Relaxed point defects in CuZn3InS5 (P1)

Each is one defect in a periodic cell, named by the atoms that it adds and removes. Nearby atoms may have rearranged, and its site needn't be the most stable one. Unless it was free, the lattice is the bulk crystal's, which may come from another functional.

One S vacancy (Cu8In8S39Zn24, charge +2), relaxed in r2SCAN:
79
Lattice="6.3189 3.3323 9.6109 6.3229 -3.3293 -9.6107 0.0009 13.3154 -0.0036" pbc="T T T"
S 5.485 -2.342 -7.75
In 6.293 0.009 -7.688
S 5.492 4.288 -7.697
In 6.31 6.601 -7.731
S 5.473 1.171 -5.681
Zn 6.362 3.345 -5.74
S 8.672 3.302 -5.75
S 5.478 7.735 -5.683
Zn 5.634 9.964 -5.747
S 8.66 -0.015 -3.977
Zn 6.306 0.016 -3.862
Zn 3.153 4.449 -3.938
S 5.495 4.444 -3.858
Zn 9.481 4.446 -3.939
S 8.633 6.648 -3.932
Zn 3.086 11.115 -3.918
Zn 6.298 6.622 -3.798
S 5.471 11.134 -3.824
Zn 9.671 11.364 -3.442
In 3.167 1.092 -1.988
Zn 6.264 3.359 -1.961
S 5.645 1.101 -1.907
In 9.49 1.145 -1.915
S 2.324 3.435 -1.939
S 8.631 3.465 -1.947
In 3.169 7.721 -1.915
In 9.537 7.701 -1.892
S 5.644 7.758 -1.882
Zn 6.238 9.991 -1.947
S 2.341 10.091 -1.933
S 8.625 10.056 -1.922
S 5.487 4.5 -0.093
S 11.817 4.504 -0.104
S 5.522 11.177 -0.091
S 11.815 11.159 -0.11
Cu 6.359 0.005 -0.014
Zn 3.161 4.472 0.014
Zn 9.491 4.472 0.017
Cu 0.013 6.644 0.012
Cu 6.335 6.644 0.02
Zn 3.216 11.107 0.006
S 2.299 6.612 0.103
S 8.623 6.62 0.113
Zn 9.487 11.098 0.06
S 2.292 13.26 0.064
S 8.635 13.262 0.061
Zn 3.357 1.329 1.496
S 5.548 1.01 1.901
Zn 9.425 1.098 1.939
S 8.826 3.344 1.931
In 6.362 3.378 1.929
S 5.497 7.634 1.916
In 6.339 9.95 1.905
S 2.468 9.966 1.883
S 2.473 3.348 1.969
Zn 3.166 7.699 1.991
Zn 9.477 7.733 2.006
S 8.807 9.983 1.953
Cu 3.199 4.512 3.841
Cu 9.503 4.497 3.815
Cu 3.362 10.553 3.816
Cu 9.491 11.138 3.834
S 8.67 13.296 3.831
S 5.471 4.514 3.924
S 8.675 6.634 3.86
Zn 6.367 6.684 3.873
S 5.495 11.141 3.927
Zn 6.344 13.304 3.851
S 8.65 3.319 5.615
Zn 6.33 3.37 5.742
S 8.664 9.972 5.651
S 5.497 7.79 5.753
Zn 6.34 9.965 5.777
S 5.545 14.45 5.756
Zn 6.279 6.694 7.641
S 5.644 4.442 7.696
S 5.673 11.091 7.711
Zn 6.309 13.324 7.665
Cu 6.319 16.624 9.569

One S vacancy (Cu8In8S39Zn24, charge -2), loosely relaxed in r2SCAN:
79
Lattice="6.3189 3.3323 9.6109 6.3229 -3.3293 -9.6107 0.0009 13.3154 -0.0036" pbc="T T T"
S 5.532 -2.345 -7.689
In 6.399 -0.017 -7.701
S 5.515 4.355 -7.678
In 6.341 6.707 -7.659
S 8.68 10.054 -5.767
S 5.516 1.171 -5.71
Zn 6.43 3.344 -5.743
Zn 6.359 9.986 -5.709
S 5.447 7.831 -5.647
Zn 9.478 4.466 -4.075
S 8.675 0.034 -4.027
S 8.614 6.647 -3.955
Zn 6.328 -0.027 -3.864
S 5.506 4.438 -3.884
Zn 3.115 4.546 -3.945
Zn 3.112 10.977 -3.867
Zn 9.475 11.147 -3.922
Zn 6.233 6.671 -3.755
S 5.495 11.101 -3.835
S 2.299 3.27 -2.094
In 3.172 0.988 -2
In 9.486 1.082 -1.951
Zn 6.283 3.357 -1.977
S 8.673 3.443 -2.025
S 5.662 1.087 -1.919
In 9.473 7.754 -1.94
Zn 6.179 9.905 -1.927
S 2.356 9.971 -1.922
S 8.606 10.105 -1.947
S 5.52 7.712 -1.834
In 3.038 7.151 -0.846
Zn 3.115 4.614 -0.307
S 5.552 4.455 -0.092
S 11.844 4.455 -0.139
S 5.488 11.157 -0.08
S 11.801 11.165 -0.094
Zn 9.493 4.422 -0.022
Cu 6.351 6.642 0.013
Cu 12.161 6.677 -0.03
Zn 3.117 11.059 -0.039
Zn 9.47 11.087 0.031
Cu 0.041 13.306 -0.003
Cu 6.336 13.303 0.009
S 8.662 6.601 0.095
S 2.333 13.276 0.067
S 8.64 13.275 0.078
Zn 3.088 7.966 1.652
S 2.533 3.416 1.779
S 5.504 0.978 1.93
Zn 3.156 1.148 1.942
In 6.368 3.299 1.896
S 8.86 3.307 1.92
S 5.515 7.643 1.934
In 6.31 9.962 1.932
Zn 9.505 1.053 2.001
Zn 9.467 7.742 2
S 8.806 9.995 1.979
S 2.466 10.216 2.035
S 2.402 6.724 3.642
Cu 3.185 4.54 3.719
Cu 9.536 4.467 3.822
Zn 6.396 6.668 3.849
S 8.675 13.253 3.829
S 5.497 4.492 3.901
S 8.711 6.617 3.854
Cu 3.187 11.244 3.945
Zn 6.363 13.311 3.877
S 5.486 11.145 3.957
Cu 9.448 11.074 3.98
S 8.674 3.219 5.573
Zn 6.343 3.316 5.724
S 5.497 7.801 5.713
Zn 6.457 9.968 5.748
S 5.499 14.444 5.765
S 8.716 10.029 5.891
Zn 6.288 6.651 7.558
S 5.639 4.407 7.689
S 5.63 11.125 7.663
Zn 6.385 13.379 7.664

One S vacancy (Cu8In8S39Zn24, charge -1, atomic moments summing to 0.5 μB), relaxed in r2SCAN:
79
Lattice="6.3189 3.3323 9.6109 6.3229 -3.3293 -9.6107 0.0009 13.3154 -0.0036" pbc="T T T"
S 5.525 -2.339 -7.689
In 6.373 -0.012 -7.698
S 5.515 4.349 -7.68
In 6.335 6.698 -7.669
S 8.716 3.355 -5.942
Zn 6.409 3.331 -5.752
S 8.684 10.015 -5.786
S 5.497 1.167 -5.704
S 5.459 7.83 -5.658
Zn 6.362 9.991 -5.718
Zn 9.481 4.465 -4.058
S 8.674 0.006 -4.01
Zn 3.129 4.529 -3.953
S 8.622 6.641 -3.977
Zn 6.326 -0.023 -3.863
S 5.51 4.449 -3.894
Zn 3.121 10.979 -3.858
Zn 9.475 11.116 -3.931
Zn 6.256 6.677 -3.774
S 5.492 11.109 -3.848
In 3.173 1.037 -1.973
S 2.32 3.353 -2.028
Zn 6.28 3.357 -1.995
S 8.665 3.441 -2.022
In 9.467 7.752 -1.954
S 5.659 1.098 -1.917
In 9.49 1.075 -1.944
S 5.549 7.734 -1.853
S 2.362 9.95 -1.898
Zn 6.201 9.94 -1.948
S 8.614 10.104 -1.939
In 3.034 7.239 -1.034
Zn 3.161 4.589 -0.183
S 5.541 4.484 -0.106
S 11.839 4.462 -0.138
S 5.495 11.168 -0.092
S 11.806 11.165 -0.097
Zn 9.487 4.421 -0.02
Cu 6.374 6.653 -0.014
Cu 12.143 6.682 -0.036
Zn 3.135 11.094 -0.045
Zn 9.474 11.088 0.045
Cu 0.028 13.311 -0.001
Cu 6.342 13.313 0.003
S 8.67 6.605 0.092
S 2.321 13.285 0.073
S 8.641 13.274 0.088
Zn 3.14 7.854 1.747
S 2.522 3.415 1.809
S 5.506 0.984 1.924
Zn 3.163 1.133 1.947
In 6.344 3.309 1.905
S 8.832 3.318 1.922
S 5.51 7.639 1.896
In 6.313 9.974 1.918
Zn 9.495 1.064 2.007
Zn 9.469 7.744 2
S 8.806 9.998 2.001
S 2.48 10.097 1.964
Cu 3.182 4.509 3.755
Cu 9.513 4.466 3.832
Zn 6.376 6.665 3.843
S 8.672 13.264 3.843
S 5.487 4.493 3.91
S 8.691 6.625 3.855
S 5.483 11.144 3.941
Cu 3.179 11.191 3.874
Zn 6.36 13.317 3.879
Cu 9.461 11.091 3.996
S 8.676 3.233 5.615
Zn 6.342 3.316 5.735
S 5.501 7.803 5.71
Zn 6.43 9.978 5.745
S 5.501 14.444 5.766
S 8.712 10.019 5.911
Zn 6.289 6.661 7.567
S 5.646 4.42 7.69
S 5.626 11.126 7.658
Zn 6.376 13.374 7.663

One Zn vacancy (Cu8In8S40Zn23, charge -2), relaxed in r2SCAN:
79
Lattice="6.3189 3.3323 9.6109 6.3229 -3.3293 -9.6107 0.0009 13.3154 -0.0036" pbc="T T T"
In 6.288 6.7 -7.785
S 5.495 -2.35 -7.696
In 6.32 -0.032 -7.682
S 5.509 4.321 -7.698
S 8.676 3.299 -5.756
Zn 6.358 3.357 -5.757
S 8.666 9.956 -5.76
S 5.473 1.175 -5.689
S 5.473 7.811 -5.689
Zn 6.354 9.98 -5.742
S 8.652 -0.019 -3.959
Zn 9.559 11.106 -3.959
Zn 6.318 -0.009 -3.859
Zn 3.147 4.459 -3.936
S 5.5 4.457 -3.856
Zn 9.477 4.463 -3.94
S 8.657 6.643 -3.943
Zn 6.324 6.666 -3.854
Zn 3.135 11.054 -3.877
S 5.507 11.117 -3.863
Zn 6.275 3.357 -1.962
Zn 6.303 10.008 -1.964
S 8.646 10.094 -1.952
In 3.143 1.05 -1.924
S 5.635 1.108 -1.908
In 9.51 1.06 -1.917
S 2.323 3.423 -1.943
S 8.648 3.423 -1.946
In 3.136 7.828 -1.93
S 5.642 7.758 -1.904
In 9.609 7.766 -1.931
S 2.288 10.105 -1.949
S 11.835 11.119 -0.175
S 5.502 4.499 -0.086
S 11.82 4.486 -0.083
S 5.507 11.157 -0.093
Zn 3.163 4.464 0.018
Zn 9.485 4.47 0.019
Cu 6.34 6.661 0.006
Zn 3.158 11.047 -0.043
Zn 9.578 11.104 0.024
Cu 12.629 13.24 0.013
Cu 6.338 13.31 -0.002
S 2.314 6.613 0.086
S 8.634 6.626 0.082
S 2.308 13.249 0.095
S 8.629 13.265 0.095
S 5.498 0.971 1.912
S 2.484 3.314 1.93
In 6.311 3.297 1.937
S 8.799 3.327 1.93
S 5.489 7.653 1.913
S 2.473 9.986 1.933
In 6.326 9.992 1.937
S 8.802 9.981 1.935
Zn 3.156 1.048 1.986
Zn 9.47 1.064 2.001
Zn 3.135 7.743 1.981
Zn 9.491 7.735 1.98
Cu 3.175 4.472 3.827
Cu 9.489 4.47 3.832
S 8.678 6.631 3.849
Cu 3.175 11.127 3.825
Cu 9.487 11.133 3.836
S 5.472 4.509 3.918
Zn 6.358 6.671 3.858
S 5.473 11.157 3.93
S 8.665 13.29 3.852
Zn 6.326 13.372 3.954
S 8.651 3.298 5.642
Zn 6.281 3.247 5.742
S 5.5 7.782 5.738
S 8.645 9.961 5.662
Zn 6.282 10.019 5.832
S 5.503 14.436 5.79
Zn 6.259 6.683 7.639
S 5.658 4.433 7.707
S 5.685 11.126 7.718
Cu 6.316 9.99 9.578

One Zn vacancy (Cu8In8S40Zn23, charge -1, atomic moments summing to 0.9 μB), relaxed in r2SCAN:
79
Lattice="6.3189 3.3323 9.6109 6.3229 -3.3293 -9.6107 0.0009 13.3154 -0.0036" pbc="T T T"
Cu 6.31 9.91 -9.596
In 6.294 6.691 -7.778
S 5.492 -2.361 -7.701
In 6.326 -0.03 -7.684
S 5.51 4.314 -7.695
S 8.676 3.295 -5.757
S 8.67 9.954 -5.764
S 5.47 1.163 -5.691
Zn 6.359 3.343 -5.747
S 5.47 7.806 -5.691
Zn 6.357 9.975 -5.738
S 8.653 -0.024 -3.963
Zn 9.566 11.107 -3.961
Zn 6.32 -0.014 -3.857
Zn 3.152 4.452 -3.935
S 5.503 4.457 -3.858
Zn 9.48 4.456 -3.939
S 8.66 6.638 -3.945
Zn 6.325 6.663 -3.85
Zn 3.137 11.052 -3.87
S 5.508 11.112 -3.868
Zn 6.277 3.357 -1.962
Zn 6.305 10.008 -1.969
S 8.651 10.096 -1.953
In 3.15 1.056 -1.934
S 5.639 1.107 -1.907
In 9.503 1.062 -1.923
S 2.328 3.426 -1.943
S 8.651 3.426 -1.945
In 3.146 7.833 -1.931
S 5.646 7.76 -1.904
In 9.597 7.765 -1.928
S 2.282 10.103 -1.946
S 11.821 11.138 -0.159
S 5.502 4.503 -0.088
S 11.815 4.488 -0.09
S 5.508 11.157 -0.095
Zn 3.165 4.465 0.017
Zn 9.475 4.474 0.018
Cu 6.338 6.662 0.006
Zn 3.161 11.044 -0.047
Zn 9.552 11.108 0.016
Cu 6.335 13.309 0.002
S 2.311 6.618 0.085
S 8.633 6.634 0.084
S 2.314 13.254 0.094
S 8.626 13.272 0.095
S 5.502 0.97 1.914
S 2.486 3.318 1.932
In 6.307 3.301 1.934
S 8.798 3.331 1.931
S 5.49 7.653 1.911
S 2.475 9.987 1.935
In 6.319 9.99 1.934
S 8.802 9.986 1.939
Zn 3.162 1.054 1.988
Zn 9.461 1.07 1.998
Zn 3.139 7.739 1.985
Zn 9.485 7.734 1.985
Cu 3.174 4.472 3.829
Cu 9.485 4.473 3.833
S 8.677 6.628 3.849
Cu 3.17 11.127 3.825
Cu 9.48 11.135 3.84
S 5.472 4.509 3.922
Zn 6.356 6.67 3.859
S 5.471 11.158 3.933
S 8.669 13.289 3.851
Zn 6.328 13.369 3.952
S 8.651 3.293 5.639
Zn 6.282 3.241 5.737
S 5.503 7.794 5.74
S 8.651 9.958 5.666
Zn 6.293 10.025 5.826
S 5.508 14.429 5.796
Zn 6.27 6.688 7.628
S 5.657 4.436 7.705
S 5.685 11.132 7.727
Cu 6.301 9.985 9.573

One In vacancy (Cu8In7S40Zn24, charge -3), relaxed in r2SCAN:
79
Lattice="6.3189 3.3323 9.6109 6.3229 -3.3293 -9.6107 0.0009 13.3154 -0.0036" pbc="T T T"
S 5.498 -2.348 -7.688
In 6.305 -0.007 -7.709
S 5.491 4.304 -7.689
In 6.291 6.636 -7.7
S 8.686 9.955 -5.769
S 5.479 1.175 -5.687
S 8.683 3.292 -5.748
Zn 6.369 3.372 -5.746
S 5.47 7.818 -5.678
Zn 6.375 9.972 -5.737
S 8.673 -0.04 -3.965
Zn 3.163 4.472 -3.963
Zn 9.415 4.614 -3.968
Zn 6.338 -0.017 -3.868
S 5.5 4.469 -3.853
Zn 3.163 11.095 -3.93
S 5.506 11.112 -3.856
Zn 6.468 6.671 -3.844
S 8.702 6.719 -3.84
Zn 9.428 11.009 -3.825
S 2.316 3.44 -1.952
Zn 6.301 3.372 -1.973
Zn 6.414 9.995 -1.959
S 8.682 9.968 -1.953
S 2.32 10.111 -1.952
In 3.167 1.09 -1.922
S 5.648 1.105 -1.909
In 9.466 1.091 -1.919
S 8.653 3.436 -1.948
In 3.162 7.746 -1.941
S 5.619 7.765 -1.903
S 5.496 4.507 -0.096
S 11.815 4.517 -0.092
Zn 9.443 11.005 -0.093
S 5.499 11.149 -0.101
S 11.814 11.163 -0.109
Zn 3.168 4.471 0.018
Zn 9.434 4.619 0.01
Cu 6.418 6.654 0.013
S 8.665 6.698 -0.037
Zn 3.173 11.078 0.019
Cu 0.014 13.301 0
Cu 6.349 13.3 0.006
S 2.312 6.619 0.101
S 8.646 13.246 0.096
S 2.321 13.271 0.095
Zn 9.409 7.648 1.85
S 5.504 0.997 1.916
S 2.474 3.328 1.929
In 6.344 3.33 1.912
S 8.818 3.322 1.916
S 5.492 7.65 1.904
S 2.464 9.987 1.935
In 6.349 9.978 1.932
S 8.819 9.976 1.933
Zn 3.157 1.08 2.009
Zn 9.464 1.069 1.983
Zn 3.151 7.739 2.003
Cu 3.176 4.473 3.829
Cu 9.49 4.483 3.811
S 8.679 6.638 3.845
Cu 9.492 11.125 3.821
S 5.48 4.51 3.913
Zn 6.365 6.706 3.867
Cu 3.136 11.078 3.903
S 5.459 11.149 3.916
Zn 6.334 13.31 3.891
S 8.666 13.292 3.852
S 8.656 3.315 5.649
S 8.634 9.966 5.641
Zn 6.3 3.31 5.748
S 5.484 7.797 5.732
S 5.495 14.448 5.762
Zn 6.255 10.05 5.871
Zn 6.233 6.719 7.629
S 5.639 4.443 7.7
S 5.549 11.084 7.72
Zn 6.214 13.208 7.652
Cu 6.311 10.038 9.567

One In vacancy (Cu8In7S40Zn24, charge -2, atomic moments summing to 0.8 μB), relaxed in r2SCAN:
79
Lattice="6.3189 3.3323 9.6109 6.3229 -3.3293 -9.6107 0.0009 13.3154 -0.0036" pbc="T T T"
S 5.499 -2.349 -7.686
In 6.307 -0.012 -7.7
S 5.489 4.31 -7.697
In 6.276 6.648 -7.696
S 8.681 3.298 -5.751
S 8.678 9.969 -5.761
S 5.474 1.174 -5.687
Zn 6.362 3.36 -5.747
S 5.478 7.817 -5.661
Zn 6.365 9.984 -5.731
S 8.672 -0.037 -3.966
Zn 3.163 4.46 -3.973
Zn 6.336 -0.014 -3.866
S 5.503 4.472 -3.861
Zn 9.43 4.569 -3.949
S 8.701 6.699 -3.883
Zn 3.162 11.1 -3.927
Zn 6.447 6.669 -3.825
Zn 9.432 11.023 -3.816
S 5.505 11.114 -3.848
S 2.317 3.441 -1.96
Zn 6.291 3.367 -1.976
S 8.65 3.434 -1.95
In 3.152 7.753 -1.953
Zn 6.418 10.017 -1.956
S 8.685 9.958 -1.953
In 3.169 1.089 -1.921
S 5.65 1.106 -1.907
In 9.471 1.084 -1.92
S 5.616 7.773 -1.903
S 2.319 10.114 -1.939
S 5.496 4.512 -0.099
S 11.813 4.503 -0.092
Zn 9.446 11.015 -0.101
S 5.502 11.156 -0.094
S 11.818 11.164 -0.108
Zn 3.164 4.465 0.009
Zn 9.439 4.575 0.016
Cu 6.425 6.683 0.004
S 8.652 6.667 -0.035
Zn 3.179 11.094 0.026
Cu 0.012 13.302 0.002
Cu 6.35 13.306 0.007
S 2.305 6.624 0.091
S 8.646 13.247 0.095
S 2.318 13.274 0.099
Zn 9.422 7.682 1.842
S 5.505 0.995 1.92
S 2.476 3.333 1.929
In 6.339 3.328 1.915
S 8.815 3.32 1.923
S 5.496 7.653 1.904
In 6.353 9.985 1.926
S 8.822 9.987 1.931
Zn 3.16 1.084 2.006
Zn 9.466 1.066 1.982
Zn 3.15 7.731 1.997
S 2.462 9.985 1.954
Cu 3.172 4.48 3.828
Cu 9.484 4.482 3.817
S 8.686 6.641 3.816
Cu 9.498 11.127 3.823
S 5.476 4.508 3.915
Zn 6.371 6.691 3.869
Cu 3.128 11.085 3.893
S 5.469 11.151 3.92
Zn 6.341 13.322 3.896
S 8.671 13.29 3.855
S 8.637 9.961 5.634
S 8.657 3.317 5.651
S 5.488 7.797 5.73
Zn 6.303 3.31 5.752
S 5.496 14.447 5.769
Zn 6.269 10.04 5.873
Zn 6.238 6.706 7.628
S 5.642 4.439 7.703
S 5.539 11.08 7.717
Zn 6.216 13.211 7.653
Cu 6.298 10.026 9.557

One interstitial S atom (Cu8In8S41Zn24, charge -2), loosely relaxed in r2SCAN:
81
Lattice="6.3189 3.3323 9.6109 6.3229 -3.3293 -9.6107 0.0009 13.3154 -0.0036" pbc="T T T"
S 5.449 -2.359 -7.687
In 6.215 -0.009 -7.664
S 5.498 4.278 -7.682
In 6.344 6.599 -7.699
S 8.705 3.292 -5.971
Zn 6.336 9.985 -5.765
Zn 6.41 3.364 -5.699
S 5.473 7.8 -5.717
S 8.645 10.008 -5.735
S 5.553 1.199 -5.599
Zn 9.648 4.593 -4.355
S 8.661 6.726 -4.106
S 8.662 0 -3.882
Zn 3.186 4.445 -3.881
Zn 6.333 6.63 -3.885
Zn 3.13 11.101 -3.948
S 5.482 11.089 -3.871
Zn 9.447 11.123 -3.882
Zn 6.329 -0.034 -3.799
S 5.53 4.447 -3.808
S 8.892 3.708 -2.482
In 9.455 7.587 -1.95
In 3.197 7.734 -1.951
Zn 6.282 10.02 -1.964
S 5.546 1.063 -1.924
S 2.25 3.442 -1.928
Zn 6.458 3.404 -1.858
S 5.666 7.768 -1.931
S 8.654 9.977 -1.942
S 2.331 10.073 -1.945
In 3.122 1.094 -1.846
In 9.321 1.262 -1.803
S 7.734 2.466 -0.153
S 11.694 4.451 -0.097
S 11.865 11.104 -0.106
S 5.5 11.172 -0.104
Cu 6.42 0.045 0.021
Zn 9.292 4.215 0.034
S 5.332 4.599 -0.046
S 2.213 6.645 0.01
Cu 12.555 6.594 -0.009
Cu 6.319 6.654 -0.014
Zn 9.545 10.908 0.04
Zn 3.172 11.131 0.004
Cu 12.606 13.311 0.005
Zn 3.066 4.477 0.05
S 8.609 6.501 0.098
S 8.729 12.984 0.16
S 2.263 13.263 0.157
Zn 3.175 7.74 1.828
In 6.459 3.306 1.887
S 5.515 7.667 1.892
S 2.504 9.988 1.908
In 6.343 9.987 1.9
S 5.436 0.986 1.955
Zn 3.127 1.116 2.021
Zn 9.381 1.116 1.986
S 2.389 3.337 1.953
Zn 9.474 7.601 1.996
S 8.819 9.847 1.97
S 8.975 3.41 2.414
Cu 3.204 11.226 3.735
Cu 3.158 4.446 3.849
Zn 6.408 6.614 3.814
Cu 9.498 11.12 3.786
S 5.459 4.481 3.901
S 8.717 6.613 3.924
S 5.489 11.172 3.898
S 8.647 13.252 3.869
Zn 6.331 13.359 3.861
Cu 9.611 4.53 4.217
S 5.625 7.83 5.636
S 8.7 9.975 5.631
Zn 6.371 10.01 5.715
S 8.561 3.267 5.813
Zn 6.219 3.356 5.791
S 5.473 14.438 5.773
Zn 6.174 6.685 7.616
Zn 6.277 13.299 7.627
S 5.542 4.445 7.741
S 5.62 11.054 7.674

One interstitial S atom (Cu8In8S41Zn24, charge -1, atomic moments summing to 0.8 μB), loosely relaxed in r2SCAN:
81
Lattice="6.3189 3.3323 9.6109 6.3229 -3.3293 -9.6107 0.0009 13.3154 -0.0036" pbc="T T T"
S 5.371 -2.322 -7.737
In 6.234 -0.005 -7.68
S 5.508 4.284 -7.683
In 6.365 6.603 -7.678
S 8.691 3.293 -5.838
Zn 6.286 10.016 -5.807
S 8.601 9.976 -5.757
Zn 6.386 3.366 -5.71
S 5.459 7.822 -5.719
S 5.534 1.199 -5.619
Zn 9.514 4.506 -4.089
S 8.642 6.66 -4.094
Zn 3.131 11.126 -4.001
S 8.663 0 -3.902
Zn 3.178 4.523 -3.876
Zn 6.31 6.662 -3.877
S 5.479 11.12 -3.887
Zn 9.449 11.119 -3.942
Zn 6.339 -0.015 -3.823
S 5.513 4.472 -3.827
S 8.735 3.597 -2.143
S 8.642 9.911 -2.057
In 9.499 7.59 -2.004
Zn 6.279 10.021 -1.994
S 2.354 10.111 -1.98
In 3.128 1.111 -1.897
S 5.584 1.112 -1.925
Zn 6.374 3.379 -1.899
S 2.283 3.464 -1.93
In 3.178 7.756 -1.926
S 5.648 7.78 -1.92
In 9.362 1.081 -1.747
S 11.777 4.508 -0.104
S 5.438 4.557 -0.092
Zn 9.614 10.617 -0.067
S 11.894 11.065 -0.108
S 5.522 11.202 -0.114
Cu 6.552 0.022 0.047
Zn 9.417 4.405 0.04
Zn 3.131 4.463 0.044
Cu 12.632 6.644 0
Cu 6.327 6.677 -0.01
Zn 3.173 11.151 -0.008
S 8.821 12.676 0.025
Cu 12.582 13.291 0.003
S 2.283 6.636 0.069
S 8.618 6.61 0.069
S 2.248 13.279 0.1
S 7.778 1.934 0.223
Zn 9.294 1.178 1.873
S 2.404 3.341 1.946
In 6.422 3.344 1.9
Zn 3.181 7.732 1.94
S 5.514 7.666 1.903
S 2.523 9.986 1.897
In 6.36 9.989 1.908
S 5.357 0.999 1.984
Zn 3.063 1.094 2.009
Zn 9.483 7.613 2.014
S 8.833 9.844 1.973
S 8.943 3.703 2.234
Cu 3.149 4.452 3.844
Cu 3.184 11.198 3.758
Cu 9.483 11.178 3.762
S 8.637 13.328 3.782
S 5.446 4.492 3.91
Zn 6.347 6.647 3.86
S 5.479 11.165 3.906
Zn 6.317 13.359 3.856
S 8.658 6.712 3.953
Cu 9.594 4.662 4.136
S 8.679 10.035 5.629
S 8.595 3.317 5.711
S 5.525 7.811 5.715
Zn 6.348 9.986 5.725
Zn 6.242 3.351 5.777
S 5.474 14.447 5.762
Zn 6.217 6.687 7.64
Zn 6.309 13.314 7.605
S 5.565 4.451 7.729
S 5.654 11.066 7.678

One interstitial Cu atom (Cu9In8S40Zn24, charge +1), relaxed in r2SCAN:
81
Lattice="6.3189 3.3323 9.6109 6.3229 -3.3293 -9.6107 0.0009 13.3154 -0.0036" pbc="T T T"
In 6.184 -0.138 -7.846
S 5.466 -2.44 -7.708
S 5.489 4.338 -7.736
In 6.328 6.671 -7.711
Cu 7.594 1.365 -6.181
S 8.681 3.353 -5.78
S 8.672 9.948 -5.762
S 5.414 1.145 -5.717
Zn 6.271 3.486 -5.746
S 5.464 7.817 -5.696
Zn 6.365 9.974 -5.732
S 8.657 6.635 -3.974
S 8.653 -0.033 -3.931
Zn 3.141 4.467 -3.933
Zn 9.483 4.462 -3.898
Zn 6.322 6.677 -3.86
Zn 3.158 11.088 -3.945
S 5.501 11.101 -3.87
Zn 9.483 11.077 -3.943
Zn 6.269 -0.024 -3.846
S 5.487 4.483 -3.834
Zn 6.273 3.355 -1.962
S 8.639 3.426 -1.956
Zn 6.278 10.016 -1.964
S 2.323 10.101 -1.952
S 8.645 10.092 -1.954
In 3.178 1.089 -1.91
S 5.654 1.111 -1.908
In 9.509 1.082 -1.893
S 2.321 3.439 -1.949
In 9.494 7.74 -1.937
In 3.171 7.75 -1.945
S 5.648 7.769 -1.91
S 11.804 4.525 -0.159
S 5.493 4.51 -0.103
S 5.491 11.17 -0.112
S 11.814 11.156 -0.126
Zn 3.163 4.47 0.003
Zn 9.472 4.471 -0.009
Cu 0.017 6.658 -0.01
Cu 6.335 6.661 -0.009
Zn 3.165 11.116 0.012
Zn 9.489 11.106 0.009
Cu 0.023 13.289 -0.027
Cu 6.321 13.315 -0.001
S 2.305 6.619 0.077
S 8.622 6.621 0.083
S 2.306 13.282 0.098
S 8.611 13.26 0.087
S 5.484 0.986 1.911
S 2.435 3.331 1.913
In 6.337 3.29 1.876
S 8.821 3.308 1.895
S 5.502 7.657 1.895
Zn 3.173 7.758 1.928
S 2.483 9.99 1.924
In 6.322 9.995 1.908
S 8.802 9.997 1.924
Zn 9.442 1.043 1.988
Zn 3.15 1.058 2.005
Zn 9.466 7.759 1.961
Cu 9.354 4.482 3.797
Zn 6.395 6.729 3.837
S 8.701 6.662 3.837
Cu 3.173 11.128 3.816
Cu 9.49 11.137 3.816
S 5.653 4.504 3.925
S 5.463 11.157 3.915
Zn 6.352 13.319 3.861
S 8.662 13.282 3.852
Cu 3.492 4.412 4.071
S 8.649 9.979 5.638
S 8.697 3.307 5.657
S 5.498 7.793 5.722
Zn 6.313 9.994 5.741
S 5.496 14.446 5.737
Zn 6.368 3.288 5.786
Zn 6.279 6.681 7.599
Zn 6.277 13.339 7.625
S 5.658 4.434 7.698
S 5.648 11.093 7.694

One interstitial Zn atom (Cu8In8S40Zn25, charge +2), relaxed in r2SCAN:
81
Lattice="6.3189 3.3323 9.6109 6.3229 -3.3293 -9.6107 0.0009 13.3154 -0.0036" pbc="T T T"
In 6.13 -0.154 -7.927
S 5.459 4.365 -7.794
S 5.439 -2.453 -7.716
In 6.315 6.694 -7.732
Zn 8.086 1.253 -5.924
S 5.646 1.177 -5.793
S 8.573 3.471 -5.793
Zn 6.211 3.572 -5.797
S 8.66 9.948 -5.763
S 5.455 7.818 -5.705
Zn 6.354 9.967 -5.748
Zn 3.116 4.491 -3.951
S 8.643 6.653 -3.981
Zn 9.476 4.494 -3.903
Zn 6.312 6.688 -3.864
Zn 9.507 10.976 -3.921
Zn 3.141 11.057 -3.934
S 5.483 11.079 -3.881
S 8.555 -0.11 -3.811
Zn 6.065 -0.033 -3.831
S 5.454 4.503 -3.848
Zn 6.247 3.38 -1.991
S 8.619 3.444 -1.973
S 2.311 3.456 -1.965
In 3.159 7.751 -1.962
Zn 6.272 10.014 -1.962
In 3.157 1.11 -1.889
S 5.634 1.133 -1.904
In 9.482 7.728 -1.93
S 5.634 7.775 -1.917
S 2.311 10.099 -1.946
S 8.637 10.077 -1.941
In 9.52 1.134 -1.812
S 11.774 4.552 -0.202
S 5.479 4.511 -0.11
S 5.481 11.179 -0.129
S 11.803 11.173 -0.146
Cu 6.306 0 -0.006
Zn 3.154 4.488 -0.021
Zn 9.449 4.491 -0.02
Cu 6.312 6.665 -0.023
Zn 3.163 11.117 0.004
Zn 9.487 11.106 0.007
S 2.292 6.623 0.068
S 8.594 6.628 0.086
S 2.292 13.278 0.096
S 8.591 13.258 0.096
S 2.342 3.279 1.842
In 6.366 3.261 1.818
S 5.475 0.984 1.905
S 8.85 3.305 1.892
S 5.488 7.669 1.877
Zn 3.166 7.78 1.891
Zn 9.446 7.789 1.941
S 2.471 10.002 1.914
In 6.307 10.012 1.89
S 8.781 10.017 1.918
Zn 3.151 1.019 2
Zn 9.425 1.02 2.002
Cu 9.326 4.49 3.786
S 8.715 6.668 3.818
Zn 6.408 6.801 3.817
Cu 3.16 11.128 3.806
Cu 9.483 11.14 3.808
S 5.767 4.523 3.882
S 5.443 11.162 3.898
Zn 6.342 13.309 3.855
S 8.642 13.277 3.859
Cu 3.898 3.941 4.67
S 8.627 9.992 5.622
S 8.761 3.307 5.656
S 5.48 7.811 5.695
Zn 6.299 10.015 5.726
S 5.511 14.462 5.731
Zn 6.445 3.289 5.793
Zn 6.274 6.715 7.565
Zn 6.272 13.339 7.627
S 5.668 4.456 7.685
S 5.631 11.104 7.675
Cu 6.33 3.321 9.578
Cu 6.333 10.007 9.564
